Relaxed structures from a DFT study of gaseous S2Cl2; name: disulfur dichloride

They can include metastable forms and fragments. An ion may have rearranged or come apart. Learned potentials proposed many of the starting structures.

The neutral form of the molecule with SMILES ClSSCl (2 Cl and 2 S atoms, singlet), relaxed in ωB97X-D3(BJ):
4
pbc="F F F"
Cl 2.007 -0.804 -0.138
S 0.798 0.639 0.65
S -0.734 0.795 -0.55
Cl -2.071 -0.63 0.038

The cation of the molecule with SMILES ClSSCl (2 Cl and 2 S atoms, charge +1, doublet), relaxed in ωB97X-D3(BJ):
4
pbc="F F F"
Cl 2.32 -0.278 -0.014
S 0.647 0.686 0.323
S -0.647 -0.681 -0.338
Cl -2.32 0.272 0.028

The anion of the molecule with SMILES ClSSCl (2 Cl and 2 S atoms, charge -1, doublet), relaxed in ωB97X-D3(BJ):
4
pbc="F F F"
Cl 2.802 -0.546 0.683
S 0.552 0.845 0.148
S -0.857 0.199 -0.996
Cl -2.496 -0.498 0.166

The neutral form of SSCl (1 Cl and 2 S atoms, doublet), relaxed in ωB97X-D3(BJ):
3
pbc="F F F"
S -0.416 0.246 -0.59
S -0.791 0.76 1.197
Cl 1.206 -1.006 -0.607

The cation of SSCl (1 Cl and 2 S atoms, charge +1, singlet), relaxed in ωB97X-D3(BJ):
3
pbc="F F F"
S -0.372 0.23 -0.548
S -0.794 0.748 1.152
Cl 1.166 -0.979 -0.604

The anion of SSCl (1 Cl and 2 S atoms, charge -1, singlet), relaxed in ωB97X-D3(BJ):
3
pbc="F F F"
S -0.412 0.326 -0.607
S -0.84 0.736 1.277
Cl 1.252 -1.061 -0.671
